Relaxed structures: RbBa2TaO5

In RbBa2TaO5, every Rb atom was replaced by Na, K or Cs. Each began in the structure of RbBa2TaO5, and the atoms and the lattice relaxed within its symmetry.

NaBa2TaO5 (Immm), unstable to distortion according to a learned potential, relaxed in PBEsol:
{"group": "Immm", "cell": {"a": 4.002, "b": 6.274, "c": 12.124}, "sites": [["Ba", "4j", 0, 0.5, 0.2235], ["Na", "2a", 0, 0, 0], ["O", "2d", 0, 0.5, 0], ["O", "8l", 0, 0.2177, 0.3794], ["Ta", "2c", 0, 0, 0.5]]}

KBa2TaO5 (Immm), relaxed in PBEsol:
{"group": "Immm", "cell": {"a": 4.027, "b": 6.386, "c": 12.054}, "sites": [["Ba", "4j", 0, 0.5, 0.2243], ["K", "2a", 0, 0, 0], ["O", "2d", 0, 0.5, 0], ["O", "8l", 0, 0.2133, 0.3784], ["Ta", "2c", 0, 0, 0.5]]}

CsBa2TaO5 (Immm), relaxed in PBEsol:
{"group": "Immm", "cell": {"a": 4.07, "b": 6.614, "c": 11.892}, "sites": [["Ba", "4j", 0, 0.5, 0.2264], ["Cs", "2a", 0, 0, 0], ["O", "2d", 0, 0.5, 0], ["O", "8l", 0, 0.2046, 0.3762], ["Ta", "2c", 0, 0, 0.5]]}

CsBa2TaO5 (Immm), held on the lattice of RbBa2TaO5, relaxed in r2SCAN:
{"group": "Immm", "cell": {"a": 4.06, "b": 6.529, "c": 12.078}, "sites": [["Ba", "4j", 0, 0.5, 0.2262], ["Cs", "2a", 0, 0, 0], ["O", "2d", 0, 0.5, 0], ["O", "8l", 0, 0.2065, 0.3778], ["Ta", "2c", 0, 0, 0.5]]}

CsBa2TaO5 (Immm), held on the lattice of RbBa2TaO5, relaxed in PBEsol:
{"group": "Immm", "cell": {"a": 4.044, "b": 6.474, "c": 11.994}, "sites": [["Ba", "4j", 0, 0.5, 0.2254], ["Cs", "2a", 0, 0, 0], ["O", "2d", 0, 0.5, 0], ["O", "8l", 0, 0.208, 0.3769], ["Ta", "2c", 0, 0, 0.5]]}
